Relaxed structures from a DFT study of interstitial H in amorphous Sn-Zn oxide (Sn:Zn = 1:2)

They can include metastable forms and reference structures, such as a clean host or a free molecule. Learned potentials proposed many of the starting structures, and made any amorphous part.

A periodic cell (HO88Sn22Zn44, charge +1), relaxed in r2SCAN:
155
Lattice="12.6214 0 0 0 12.6214 0 0 0 12.6214" pbc="T T T"
Sn 7.498 2.331 0.139
Zn 11.872 2.14 0.229
Zn 9.891 5.304 0.205
O 3.756 3.413 0.43
O 1.27 5.441 0.49
O 11.414 6.432 0.529
Sn 4.841 8.808 0.593
Zn 1.844 3.553 0.675
Zn 11.048 8.542 0.67
O 3.12 9.75 0.724
Zn 10.072 0.12 0.831
Zn 5.192 0.466 0.833
O 11.002 3.733 0.99
O 8.288 4.237 1.039
O 9.251 11.055 1.012
O 4.539 6.891 1.159
Zn 1.382 9.098 1.285
O 8.944 1.674 1.419
H 7.555 4.779 1.41
O 7.491 7.171 1.35
Zn 0.32 11.725 1.379
Zn 2.715 6.358 1.523
O 11.747 0.674 1.67
O 6.074 2.257 1.723
Zn 12.321 5.097 1.725
O 12.328 9.918 1.902
Sn 4.632 3.623 2.217
O 0.899 2.962 2.301
O 5.627 9.016 2.427
Sn 9.635 3.307 2.462
O 10.367 8.167 2.463
O 4.707 12.31 2.459
O 1.818 7.709 2.57
O 3.1 4.872 2.684
O 6.066 4.93 2.663
Zn 8.858 7.061 2.729
Sn 5.839 6.993 2.765
O 1.408 12.562 2.81
Zn 9.059 11.124 2.857
O 9.899 5.288 3.21
Zn 3.264 0.552 3.312
Zn 6.954 1.454 3.294
Zn 5.11 10.652 3.289
Sn 12.588 1.337 3.403
O 7.65 12.232 3.426
O 3.695 2.501 3.636
O 0.23 5.299 3.58
Sn 11.586 9.188 3.673
O 10.884 2.417 3.786
O 8.188 3.032 3.876
Sn 1.838 3.894 3.884
O 7.396 6.805 4.072
O 3.285 10.153 4.097
O 10.356 10.65 4.116
O 4.359 7.086 4.214
Sn 2.619 8.315 4.282
Zn 1.476 11.221 4.317
Zn 7.118 4.633 4.408
Sn 11.255 5.794 4.59
O 0.738 9.426 4.567
O 1.05 2.309 4.807
O 12.466 0.046 5.102
Zn 9.492 2.126 5.131
O 11.043 7.71 5.096
O 5.791 10.762 5.125
O 6.195 1.234 5.154
O 2.795 12.555 5.183
Sn 7.192 12.126 5.368
Zn 4.621 2.337 5.51
O 5.463 4.197 5.488
O 2.29 4.786 5.57
Zn 3.947 5.764 5.615
O 9.172 0.275 5.722
Zn 10.807 11.72 5.668
Zn 3.991 11.123 5.789
Zn 7.441 7.395 5.886
O 2.732 7.867 6.193
Sn 1.428 0.947 6.333
O 11.069 4.986 6.315
O 7.774 5.355 6.294
O 8.752 8.795 6.38
O 3.089 2.201 6.786
O 9.483 2.76 6.935
O 11.252 10.291 6.918
Zn 1.719 3.755 7.119
Sn 10.608 8.395 7.124
O 6.312 8.179 7.279
Zn 4.409 8.47 7.27
O 7.527 11.521 7.259
Sn 6.168 4.54 7.383
Sn 9.394 4.735 7.442
O 0.474 2.29 7.483
O 3.865 10.333 7.494
O 1.379 11.945 7.523
Zn 8.876 0.87 7.556
O 4.481 5.61 7.571
O 12.354 7.593 7.673
Zn 1.521 8.313 7.684
Sn 7.645 9.568 7.923
Zn 11.322 2.449 8.016
O 5.74 2.773 8.108
O 9.697 6.659 8.141
Zn 12.482 10.899 8.225
Zn 4.034 1.97 8.453
O 1.452 5.08 8.495
Zn 12.196 5.807 8.552
O 10.521 0.803 8.725
O 3.263 7.782 8.705
O 7.798 4.395 8.758
Zn 6.271 12.268 8.809
O 4.399 0.132 8.909
O 10.812 4.168 8.889
Sn 2.858 11.387 8.868
O 9.467 9.075 8.953
O 1.413 9.792 9.142
O 7.734 0.973 9.159
Sn 3.123 5.866 9.186
O 6.65 10.446 9.371
Zn 6.947 2.704 9.637
O 1.678 0.167 10.016
O 11.703 10.902 10.038
O 3.397 2.906 10.085
Sn 9.516 7.25 10.136
Zn 9.443 4.005 10.247
O 11.583 6.68 10.244
O 4.707 5.418 10.299
Sn 9.445 0.695 10.372
O 7.531 7.697 10.513
Zn 2.923 8.579 10.454
Zn 5.964 6.748 10.579
Zn 5.498 9.83 10.624
Zn 10.001 10.184 10.551
O 3.598 10.484 10.569
O 2.02 6.791 10.742
Zn 0.471 9.847 10.911
O 8.799 11.578 10.929
Zn 12.542 12.471 10.885
Sn 2.516 1.536 11.149
O 8.938 2.447 11.225
O 9.103 5.59 11.167
O 4.723 8.15 11.292
O 6.4 3.247 11.402
Zn 4.607 3.844 11.379
O 11.021 0.74 11.707
Sn 0.29 6.599 11.724
O 9.767 8.591 11.76
O 0.962 2.411 11.989
Zn 2.874 11.31 12.241
O 0.912 11.35 12.232
O 0.327 8.517 12.282
O 3.546 0.473 12.422
O 6.804 0.47 12.409
Zn 7.846 8.306 12.439
O 6.451 9.843 12.438
Zn 7.675 11.373 12.538

A periodic cell (HO88Sn22Zn44, charge +1), relaxed in HSE06:
155
Lattice="12.6214 0 0 0 12.6214 0 0 0 12.6214" pbc="T T T"
Sn 7.494 2.34 0.148
Zn 11.886 2.139 0.242
Zn 9.921 5.282 0.195
O 3.769 3.407 0.444
O 1.277 5.445 0.477
O 11.435 6.43 0.519
Sn 4.847 8.807 0.595
Zn 1.859 3.557 0.679
Zn 11.058 8.518 0.67
O 3.133 9.742 0.709
Zn 10.063 0.146 0.832
Zn 5.177 0.488 0.834
O 11.005 3.733 1.004
O 8.293 4.241 1.041
O 9.241 11.086 1.029
O 4.545 6.903 1.162
Zn 1.392 9.094 1.285
O 8.942 1.703 1.416
H 7.57 4.796 1.397
O 7.479 7.179 1.36
Zn 0.303 11.721 1.387
Zn 2.724 6.355 1.536
O 11.745 0.677 1.68
O 6.079 2.274 1.732
Zn 12.335 5.099 1.722
O 12.335 9.906 1.906
Sn 4.632 3.624 2.223
O 0.898 2.961 2.304
O 5.621 9.014 2.424
Sn 9.636 3.317 2.465
O 10.378 8.159 2.47
O 4.702 12.319 2.459
O 1.835 7.712 2.576
O 3.085 4.85 2.675
O 6.042 4.939 2.67
Zn 8.851 7.068 2.733
Sn 5.836 6.997 2.763
O 1.393 12.566 2.815
Zn 9.053 11.119 2.871
O 9.906 5.291 3.207
Zn 3.255 0.552 3.313
Zn 6.959 1.461 3.302
Zn 5.105 10.657 3.287
Sn 12.586 1.338 3.405
O 7.665 12.244 3.455
O 3.701 2.507 3.631
O 0.222 5.291 3.588
Sn 11.59 9.184 3.668
O 10.881 2.41 3.772
O 8.198 3.045 3.873
Sn 1.832 3.889 3.878
O 7.381 6.804 4.071
O 3.282 10.147 4.098
O 10.366 10.636 4.114
O 4.353 7.086 4.2
Sn 2.626 8.317 4.278
Zn 1.473 11.219 4.315
Zn 7.11 4.639 4.406
O 0.737 9.42 4.549
Sn 11.252 5.806 4.578
O 1.06 2.301 4.793
O 12.456 0.062 5.103
Zn 9.496 2.125 5.128
O 11.062 7.71 5.091
O 5.785 10.797 5.119
O 6.205 1.242 5.169
O 2.777 12.552 5.184
Sn 7.188 12.141 5.378
Zn 4.617 2.345 5.507
O 5.471 4.197 5.501
O 2.3 4.767 5.555
Zn 3.946 5.764 5.616
O 9.164 0.279 5.745
Zn 10.802 11.71 5.667
Zn 3.988 11.128 5.786
Zn 7.443 7.391 5.889
O 2.728 7.856 6.174
Sn 1.422 0.946 6.325
O 11.031 5.004 6.287
O 7.765 5.358 6.314
O 8.766 8.775 6.389
O 3.085 2.183 6.788
O 9.488 2.78 6.926
O 11.249 10.279 6.927
Zn 1.728 3.746 7.113
Sn 10.612 8.388 7.125
O 7.516 11.492 7.243
O 6.315 8.202 7.265
Zn 4.406 8.477 7.269
Sn 6.171 4.535 7.385
Sn 9.394 4.745 7.439
O 0.468 2.288 7.455
O 3.821 10.325 7.481
O 1.376 11.968 7.535
Zn 8.884 0.914 7.565
O 4.504 5.615 7.58
O 12.347 7.593 7.672
Zn 1.522 8.314 7.673
Sn 7.653 9.562 7.911
Zn 11.327 2.466 8.02
O 5.731 2.789 8.122
O 9.706 6.659 8.155
Zn 12.483 10.9 8.228
Zn 4.038 1.946 8.453
O 1.473 5.073 8.493
Zn 12.204 5.813 8.57
O 10.512 0.836 8.749
O 7.803 4.383 8.747
O 3.259 7.771 8.693
Zn 6.28 12.243 8.802
O 4.398 0.102 8.883
O 10.807 4.181 8.876
O 9.453 9.063 8.948
Sn 2.849 11.381 8.862
O 1.412 9.796 9.141
O 7.732 0.964 9.159
Sn 3.127 5.869 9.18
O 6.66 10.42 9.361
Zn 6.94 2.694 9.644
O 1.68 0.153 10.028
O 11.692 10.904 10.038
O 3.402 2.863 10.097
Sn 9.524 7.247 10.14
Zn 9.42 4.004 10.227
O 4.68 5.417 10.309
O 11.596 6.684 10.258
Sn 9.437 0.706 10.379
Zn 2.941 8.57 10.443
O 7.543 7.657 10.528
Zn 9.981 10.186 10.535
Zn 5.952 6.739 10.598
Zn 5.505 9.839 10.632
O 3.598 10.48 10.551
O 2.015 6.786 10.725
Zn 0.459 9.855 10.91
O 8.806 11.597 10.939
Zn 12.526 12.467 10.892
Sn 2.506 1.517 11.153
O 8.918 2.445 11.218
O 9.143 5.588 11.162
O 4.732 8.155 11.3
O 6.402 3.247 11.413
Zn 4.601 3.827 11.375
O 11.011 0.758 11.707
Sn 0.305 6.606 11.724
O 9.774 8.586 11.751
O 0.977 2.404 11.998
Zn 2.864 11.299 12.22
O 0.903 11.352 12.238
O 0.345 8.514 12.276
O 3.544 0.462 12.405
O 6.807 0.486 12.432
Zn 7.847 8.295 12.433
O 6.449 9.839 12.444
Zn 7.671 11.382 12.546

A periodic cell (HO88Sn22Zn44, charge +1), relaxed in r2SCAN:
155
Lattice="12.6214 0 0 0 12.6214 0 0 0 12.6214" pbc="T T T"
Sn 7.517 2.376 0.171
Zn 8.191 5.705 0.192
Zn 11.942 2.095 0.303
O 3.747 3.413 0.386
Zn 1.802 3.53 0.621
O 1.218 5.376 0.559
O 11.694 6.883 0.58
Sn 4.859 8.808 0.551
Zn 10.843 8.632 0.727
Zn 10.058 0.095 0.806
Zn 5.198 0.478 0.797
O 3.26 9.851 0.927
O 11.113 3.69 0.98
O 9.21 11.011 0.976
O 8.206 4.07 1.086
O 7.509 7.189 1.199
Zn 1.457 9.047 1.226
O 4.499 6.98 1.269
Zn 0.285 11.631 1.406
O 8.924 1.576 1.456
Zn 12.084 5.27 1.61
Zn 2.633 6.299 1.566
O 11.732 0.575 1.687
O 6.048 2.176 1.733
O 12.305 9.734 1.76
Sn 4.612 3.53 2.188
O 1.013 2.768 2.266
Sn 9.653 3.339 2.331
H 6.749 9.247 2.294
O 4.636 12.278 2.38
O 10.047 8.42 2.496
O 5.82 9.038 2.476
O 1.829 7.708 2.587
O 3.135 4.841 2.691
O 5.983 4.855 2.77
Zn 8.848 6.996 2.772
Zn 9.12 11.092 2.841
O 1.372 12.466 2.829
Sn 5.731 6.833 2.861
Zn 7.097 1.414 3.238
O 9.929 5.328 3.181
Zn 3.211 0.531 3.268
Sn 12.573 1.295 3.402
Zn 5.001 10.736 3.352
O 7.651 12.126 3.418
O 0.179 5.219 3.49
O 3.678 2.448 3.626
Sn 11.556 9.143 3.621
O 10.901 2.441 3.735
O 8.257 3.002 3.845
Sn 1.797 3.849 3.805
O 7.347 6.867 4.031
O 10.514 10.752 4.037
O 3.286 10.101 4.15
O 4.32 7.1 4.269
Sn 2.542 8.294 4.338
Zn 7.124 4.476 4.425
Zn 1.452 11.209 4.374
O 0.701 9.413 4.527
Sn 11.28 5.701 4.617
O 1.028 2.297 4.812
O 11.051 7.657 5.026
O 12.486 0.034 5.134
O 6.238 1.228 5.102
Zn 9.552 2.157 5.112
O 5.774 10.767 5.132
O 2.819 12.528 5.173
Sn 7.198 12.117 5.368
Zn 4.631 2.278 5.465
O 5.456 4.149 5.5
O 2.245 4.772 5.481
Zn 3.935 5.654 5.564
O 9.17 0.291 5.723
Zn 10.81 11.736 5.675
Zn 7.433 7.322 5.912
Zn 3.977 11.089 5.856
O 7.793 5.323 6.249
O 2.691 7.877 6.246
Sn 1.455 0.94 6.327
O 11.062 4.994 6.384
O 8.735 8.748 6.357
O 3.12 2.184 6.771
O 9.508 2.777 6.946
O 11.22 10.29 6.912
Zn 1.698 3.731 7.027
Sn 10.597 8.384 7.096
O 6.299 8.131 7.319
Zn 4.365 8.389 7.35
O 7.511 11.488 7.264
Sn 6.153 4.538 7.391
Zn 8.879 0.912 7.549
O 0.493 2.269 7.489
Sn 9.373 4.724 7.539
O 4.472 5.644 7.495
O 1.427 11.937 7.499
O 12.331 7.585 7.626
O 3.937 10.293 7.559
Zn 1.497 8.306 7.734
Sn 7.627 9.544 7.913
Zn 11.348 2.457 8.03
O 5.783 2.771 8.148
O 9.718 6.647 8.185
Zn 12.5 10.906 8.177
O 1.443 5.095 8.338
Zn 4.096 1.922 8.427
Zn 12.224 5.809 8.527
O 10.538 0.806 8.711
O 7.726 4.512 8.758
O 3.195 7.732 8.812
O 9.453 9.064 8.926
Sn 2.856 11.335 8.892
Zn 6.314 12.263 8.867
O 4.414 0.086 8.958
O 10.848 4.165 8.97
Sn 3.128 5.757 9.121
O 1.377 9.812 9.053
O 7.747 1.006 9.152
O 6.691 10.406 9.431
Zn 7.06 2.811 9.674
O 1.688 0.121 10.021
O 3.414 2.902 10.035
O 11.731 10.925 10.021
O 4.807 5.351 10.141
O 11.693 6.759 10.237
Sn 9.616 7.242 10.168
Sn 9.461 0.739 10.359
Zn 10.001 10.25 10.429
Zn 5.99 6.721 10.453
Zn 5.375 9.826 10.535
O 7.595 7.594 10.566
Zn 2.839 8.357 10.643
O 3.523 10.399 10.621
Zn 9.931 4.023 10.653
O 2.139 6.308 10.795
Zn 0.496 9.891 10.866
O 8.803 11.615 10.898
Zn 12.557 12.492 10.915
Sn 2.549 1.521 11.102
O 8.946 2.488 11.189
Zn 4.62 3.846 11.334
O 9.342 5.644 11.34
O 4.755 8.093 11.295
O 6.449 3.361 11.435
O 11.023 0.746 11.713
Sn 0.407 6.613 11.735
O 9.789 8.693 11.697
O 0.969 2.349 11.932
O 1.212 8.477 11.94
O 6.79 0.53 12.333
Zn 7.886 8.535 12.307
O 0.91 11.324 12.26
Zn 2.873 11.295 12.291
O 3.563 0.458 12.383
O 6.435 9.884 12.468
Zn 7.672 11.47 12.495

A periodic cell (HO88Sn22Zn44, charge +1), relaxed in HSE06:
155
Lattice="12.6214 0 0 0 12.6214 0 0 0 12.6214" pbc="T T T"
Sn 7.517 2.378 0.181
Zn 8.205 5.691 0.189
Zn 11.946 2.096 0.313
O 3.763 3.417 0.408
O 1.232 5.38 0.537
Zn 1.819 3.53 0.627
O 11.718 6.875 0.574
Sn 4.866 8.796 0.55
Zn 10.854 8.609 0.729
Zn 10.056 0.113 0.805
Zn 5.185 0.502 0.801
O 3.275 9.836 0.905
O 11.11 3.687 0.998
O 9.205 11.035 0.991
O 8.21 4.063 1.092
O 7.53 7.186 1.184
Zn 1.461 9.042 1.222
O 4.519 6.98 1.275
Zn 0.276 11.633 1.41
O 8.926 1.593 1.453
Zn 12.103 5.259 1.602
Zn 2.64 6.291 1.576
O 11.734 0.58 1.694
O 6.05 2.194 1.743
O 12.312 9.732 1.771
Sn 4.611 3.534 2.203
O 1.007 2.778 2.274
Sn 9.653 3.338 2.336
H 6.744 9.227 2.283
O 4.638 12.289 2.386
O 10.076 8.397 2.503
O 5.817 9.032 2.464
O 1.854 7.714 2.588
O 3.124 4.827 2.695
O 5.965 4.864 2.79
Zn 8.838 7 2.765
O 1.362 12.476 2.83
Sn 5.715 6.834 2.877
Zn 9.117 11.097 2.852
Zn 7.09 1.416 3.248
O 9.921 5.327 3.186
Zn 3.205 0.532 3.271
Zn 5.006 10.739 3.345
Sn 12.574 1.3 3.401
O 7.663 12.137 3.447
O 0.171 5.218 3.501
O 3.683 2.452 3.624
Sn 11.56 9.144 3.62
O 10.899 2.428 3.725
O 8.263 3.002 3.844
Sn 1.787 3.849 3.806
O 7.331 6.901 4.019
O 10.514 10.734 4.041
O 3.288 10.099 4.145
O 4.307 7.1 4.266
Sn 2.544 8.307 4.332
Zn 7.119 4.463 4.432
Zn 1.447 11.216 4.369
O 0.705 9.412 4.505
Sn 11.268 5.72 4.601
O 1.039 2.288 4.798
O 11.077 7.664 5.024
O 12.48 0.047 5.128
O 6.244 1.229 5.122
Zn 9.556 2.151 5.11
O 5.774 10.795 5.123
O 2.802 12.528 5.174
Sn 7.198 12.127 5.379
Zn 4.623 2.28 5.466
O 5.458 4.144 5.513
O 2.249 4.754 5.476
Zn 3.924 5.66 5.579
O 9.164 0.291 5.744
Zn 10.807 11.726 5.672
Zn 3.98 11.098 5.844
Zn 7.435 7.326 5.909
O 2.684 7.872 6.225
Sn 1.448 0.941 6.319
O 7.78 5.328 6.253
O 11.02 5.014 6.351
O 8.751 8.733 6.372
O 3.113 2.166 6.778
O 9.509 2.796 6.939
O 11.223 10.279 6.918
Zn 1.706 3.72 7.03
Sn 10.601 8.382 7.104
O 7.504 11.46 7.249
O 6.305 8.155 7.306
Zn 4.365 8.406 7.343
Sn 6.155 4.529 7.388
O 0.481 2.267 7.459
Sn 9.37 4.736 7.529
O 4.49 5.639 7.507
O 3.901 10.294 7.54
O 1.423 11.961 7.509
Zn 8.888 0.949 7.559
O 12.324 7.586 7.635
Zn 1.497 8.31 7.72
Sn 7.637 9.538 7.909
Zn 11.347 2.471 8.03
O 5.771 2.784 8.159
O 9.722 6.647 8.196
Zn 12.499 10.914 8.183
O 1.464 5.085 8.345
Zn 4.096 1.908 8.435
Zn 12.236 5.814 8.548
O 10.53 0.834 8.734
O 7.727 4.502 8.734
O 3.2 7.73 8.798
O 4.413 0.064 8.934
O 9.446 9.056 8.923
Sn 2.852 11.337 8.881
Zn 6.321 12.245 8.855
O 10.841 4.178 8.954
O 1.381 9.818 9.042
Sn 3.133 5.77 9.117
O 7.747 0.999 9.154
O 6.693 10.387 9.417
Zn 7.056 2.807 9.676
O 1.688 0.109 10.029
O 11.727 10.923 10.025
O 3.418 2.86 10.058
O 4.778 5.354 10.159
Sn 9.619 7.238 10.168
O 11.693 6.751 10.254
Sn 9.452 0.746 10.366
Zn 9.993 10.247 10.426
Zn 5.975 6.723 10.457
Zn 5.381 9.837 10.547
Zn 9.916 4.023 10.634
O 7.601 7.568 10.562
Zn 2.844 8.361 10.63
O 3.523 10.399 10.599
O 2.12 6.33 10.766
Zn 0.512 9.903 10.858
O 8.813 11.627 10.907
Zn 12.542 12.486 10.921
Sn 2.536 1.499 11.108
O 8.938 2.485 11.188
Zn 4.619 3.827 11.336
O 9.349 5.644 11.33
O 4.755 8.098 11.3
O 6.451 3.35 11.445
O 11.015 0.76 11.711
Sn 0.416 6.623 11.732
O 9.796 8.682 11.689
O 0.983 2.339 11.948
O 1.209 8.479 11.935
Zn 7.887 8.516 12.295
O 0.909 11.327 12.264
Zn 2.873 11.284 12.274
O 3.564 0.448 12.368
O 6.798 0.539 12.364
O 6.433 9.87 12.47
Zn 7.671 11.47 12.5

A periodic cell (HO88Sn22Zn44, charge +1), relaxed in r2SCAN:
155
Lattice="12.6214 0 0 0 12.6214 0 0 0 12.6214" pbc="T T T"
Sn 7.515 2.375 0.176
Zn 8.189 5.688 0.179
Zn 11.943 2.089 0.298
O 3.755 3.491 0.391
H 4.605 6.381 0.352
O 1.15 5.327 0.544
Zn 1.806 3.501 0.632
O 11.703 6.921 0.594
Sn 4.875 8.948 0.608
Zn 10.837 8.671 0.731
Zn 10.062 0.092 0.838
Zn 5.208 0.451 0.829
O 3.208 9.897 0.886
O 11.093 3.677 0.961
O 9.24 10.999 0.958
O 8.201 4.065 1.093
O 4.364 6.893 1.14
O 7.474 7.153 1.182
Zn 1.44 9.085 1.207
Zn 0.303 11.643 1.407
O 8.917 1.572 1.467
Zn 12.013 5.274 1.6
O 11.743 0.58 1.689
O 6.039 2.186 1.745
Zn 2.415 6.253 1.681
O 12.297 9.754 1.769
Sn 4.609 3.549 2.201
O 1.007 2.76 2.277
Sn 9.651 3.334 2.333
O 5.638 8.907 2.437
O 4.686 12.199 2.398
O 10.04 8.439 2.502
O 1.844 7.779 2.595
O 3.105 4.83 2.712
O 5.952 4.936 2.703
Zn 8.842 7.016 2.756
Zn 9.076 11.004 2.824
O 1.391 12.468 2.83
Sn 5.766 6.929 2.859
O 9.965 5.345 3.139
Zn 7.11 1.422 3.241
Zn 3.263 0.478 3.267
Zn 5.102 10.609 3.333
Sn 12.577 1.286 3.408
O 7.682 12.141 3.415
O 0.193 5.234 3.474
O 3.683 2.431 3.617
Sn 11.562 9.154 3.632
O 10.9 2.441 3.736
O 8.251 3.038 3.848
Sn 1.786 3.831 3.826
O 7.375 6.799 4.049
O 10.493 10.746 4.037
O 4.29 7.064 4.231
O 3.304 10.122 4.17
Zn 7.125 4.551 4.374
Sn 2.568 8.32 4.359
Zn 1.468 11.216 4.381
O 0.71 9.419 4.542
Sn 11.29 5.709 4.606
O 1.004 2.298 4.832
O 11.064 7.66 5.027
O 12.5 0.022 5.133
O 6.248 1.224 5.102
Zn 9.545 2.18 5.117
O 5.818 10.742 5.138
O 2.839 12.545 5.177
Zn 4.641 2.278 5.449
Sn 7.223 12.117 5.359
O 5.468 4.164 5.471
O 2.24 4.766 5.495
Zn 3.93 5.655 5.572
O 9.185 0.309 5.721
Zn 10.809 11.739 5.662
Zn 4.018 11.106 5.833
Zn 7.468 7.311 5.922
Sn 1.469 0.944 6.332
O 7.811 5.318 6.258
O 2.722 7.858 6.261
O 11.062 4.996 6.37
O 8.754 8.747 6.353
O 3.133 2.196 6.766
O 11.23 10.293 6.904
O 9.522 2.78 6.96
Zn 1.711 3.734 7.052
Sn 10.615 8.386 7.1
O 6.321 8.121 7.32
O 7.544 11.5 7.262
Sn 6.173 4.527 7.365
Zn 4.39 8.4 7.366
O 0.514 2.265 7.514
Sn 9.386 4.729 7.546
O 4.48 5.614 7.516
O 3.948 10.298 7.535
O 1.44 11.942 7.499
Zn 8.894 0.904 7.553
O 12.351 7.584 7.628
Zn 1.522 8.302 7.744
Sn 7.641 9.551 7.899
Zn 11.36 2.459 8.03
O 5.798 2.773 8.145
O 9.732 6.653 8.191
Zn 12.51 10.909 8.167
Zn 4.115 1.916 8.41
O 1.454 5.106 8.358
Zn 12.23 5.815 8.537
O 10.551 0.811 8.72
O 7.731 4.521 8.76
O 3.235 7.74 8.845
O 9.463 9.07 8.924
Sn 2.875 11.325 8.88
Zn 6.329 12.265 8.867
O 4.423 0.087 8.961
O 10.867 4.173 8.974
O 1.387 9.814 9.039
Sn 3.14 5.763 9.142
O 7.755 1.013 9.152
O 6.668 10.397 9.395
Zn 7.084 2.82 9.669
O 1.701 0.099 10.028
O 3.421 2.904 10.02
O 11.732 10.921 10.01
O 4.795 5.394 10.219
O 11.691 6.771 10.242
Sn 9.614 7.26 10.174
Sn 9.467 0.744 10.364
Zn 6.021 6.738 10.422
Zn 10.001 10.257 10.437
O 7.599 7.626 10.573
Zn 5.405 9.812 10.558
O 3.544 10.388 10.61
Zn 9.944 4.027 10.657
Zn 2.873 8.352 10.689
O 2.15 6.313 10.823
Zn 0.5 9.886 10.847
O 8.79 11.62 10.876
Zn 12.551 12.487 10.91
Sn 2.552 1.519 11.083
O 8.953 2.493 11.195
Zn 4.636 3.803 11.314
O 9.342 5.649 11.333
O 6.468 3.375 11.432
O 4.782 8.09 11.398
O 11.022 0.739 11.72
Sn 0.401 6.622 11.737
O 9.775 8.702 11.708
O 0.976 2.337 11.928
O 1.21 8.483 11.934
Zn 2.858 11.331 12.242
O 6.786 0.539 12.342
O 0.896 11.324 12.252
O 3.57 0.488 12.393
Zn 7.869 8.551 12.351
O 6.446 9.948 12.42
Zn 7.696 11.489 12.501

A periodic cell (HO88Sn22Zn44, charge +1), relaxed in HSE06:
155
Lattice="12.6214 0 0 0 12.6214 0 0 0 12.6214" pbc="T T T"
Sn 7.514 2.378 0.186
Zn 8.201 5.675 0.177
Zn 11.949 2.092 0.309
O 3.769 3.496 0.409
H 4.63 6.375 0.368
O 1.164 5.336 0.525
Zn 1.82 3.506 0.637
O 11.724 6.91 0.587
Sn 4.885 8.936 0.606
Zn 10.846 8.645 0.735
Zn 10.061 0.113 0.837
Zn 5.197 0.473 0.832
O 3.225 9.879 0.865
O 11.09 3.674 0.981
O 9.234 11.025 0.975
O 8.205 4.059 1.097
O 4.384 6.892 1.144
O 7.484 7.146 1.173
Zn 1.446 9.078 1.206
Zn 0.291 11.643 1.411
O 8.918 1.59 1.466
Zn 12.032 5.263 1.593
O 11.744 0.584 1.696
Zn 2.425 6.247 1.685
O 6.041 2.203 1.753
O 12.305 9.749 1.779
Sn 4.608 3.552 2.211
O 1.001 2.769 2.283
Sn 9.65 3.333 2.339
O 5.639 8.895 2.428
O 4.681 12.205 2.396
O 10.067 8.415 2.508
O 1.863 7.778 2.596
O 3.092 4.813 2.711
O 5.931 4.946 2.715
Zn 8.831 7.02 2.753
Zn 9.073 11.013 2.835
O 1.38 12.476 2.832
Sn 5.754 6.93 2.872
O 9.957 5.342 3.146
Zn 3.256 0.479 3.269
Zn 7.105 1.429 3.253
Zn 5.098 10.611 3.325
Sn 12.578 1.289 3.407
O 7.697 12.157 3.444
O 0.183 5.231 3.487
O 3.691 2.434 3.613
Sn 11.564 9.154 3.629
O 10.897 2.427 3.726
O 8.258 3.043 3.847
Sn 1.774 3.833 3.826
O 7.36 6.81 4.046
O 10.491 10.727 4.041
O 4.281 7.064 4.225
O 3.302 10.117 4.165
Zn 7.124 4.551 4.378
Sn 2.568 8.327 4.351
Zn 1.462 11.219 4.377
O 0.712 9.416 4.52
Sn 11.278 5.726 4.593
O 1.018 2.288 4.816
O 11.087 7.667 5.024
O 12.492 0.036 5.128
O 6.253 1.225 5.122
Zn 9.549 2.174 5.115
O 5.815 10.771 5.125
O 2.821 12.541 5.177
Zn 4.636 2.285 5.449
Sn 7.219 12.127 5.368
O 5.474 4.163 5.483
O 2.248 4.748 5.488
Zn 3.926 5.657 5.581
O 9.177 0.308 5.743
Zn 10.805 11.729 5.659
Zn 4.019 11.111 5.822
Zn 7.469 7.314 5.924
O 2.713 7.855 6.24
Sn 1.464 0.944 6.323
O 11.023 5.018 6.34
O 7.8 5.325 6.27
O 8.769 8.732 6.369
O 3.129 2.176 6.77
O 11.23 10.283 6.912
O 9.526 2.8 6.95
Zn 1.72 3.724 7.052
Sn 10.618 8.385 7.107
O 7.532 11.471 7.245
O 6.324 8.146 7.307
Sn 6.176 4.519 7.364
Zn 4.388 8.416 7.358
O 0.504 2.264 7.481
Sn 9.385 4.74 7.538
O 4.499 5.611 7.527
O 3.913 10.299 7.519
O 1.436 11.966 7.51
Zn 8.904 0.944 7.561
O 12.342 7.588 7.636
Zn 1.522 8.309 7.728
Sn 7.65 9.545 7.895
Zn 11.361 2.473 8.032
O 5.788 2.784 8.154
O 9.736 6.652 8.203
Zn 12.508 10.919 8.172
Zn 4.115 1.902 8.417
O 1.476 5.098 8.36
Zn 12.242 5.822 8.555
O 10.543 0.84 8.742
O 7.735 4.506 8.74
O 3.24 7.739 8.832
O 4.423 0.064 8.936
O 9.455 9.062 8.923
Sn 2.87 11.328 8.87
Zn 6.336 12.247 8.853
O 10.859 4.184 8.96
O 1.391 9.821 9.029
Sn 3.144 5.777 9.136
O 7.757 1.005 9.153
O 6.676 10.379 9.385
Zn 7.079 2.813 9.671
O 1.702 0.089 10.037
O 3.424 2.861 10.042
O 11.73 10.918 10.014
O 4.768 5.396 10.232
Sn 9.617 7.255 10.175
O 11.691 6.764 10.257
Sn 9.46 0.751 10.37
Zn 6.003 6.743 10.424
Zn 9.994 10.253 10.433
Zn 9.926 4.027 10.637
O 7.606 7.597 10.573
Zn 5.408 9.83 10.567
O 3.543 10.39 10.59
Zn 2.878 8.354 10.679
O 2.129 6.331 10.791
Zn 0.518 9.899 10.839
O 8.805 11.633 10.886
Zn 12.537 12.48 10.918
Sn 2.54 1.499 11.092
O 8.944 2.49 11.193
Zn 4.633 3.789 11.314
O 9.35 5.651 11.326
O 6.466 3.361 11.441
O 4.784 8.095 11.402
O 11.015 0.755 11.719
Sn 0.408 6.632 11.733
O 9.781 8.691 11.701
O 0.99 2.33 11.944
O 1.207 8.484 11.929
Zn 2.858 11.319 12.231
Zn 7.867 8.532 12.338
O 0.897 11.327 12.258
O 3.572 0.477 12.378
O 6.796 0.547 12.371
O 6.444 9.937 12.422
Zn 7.695 11.488 12.504
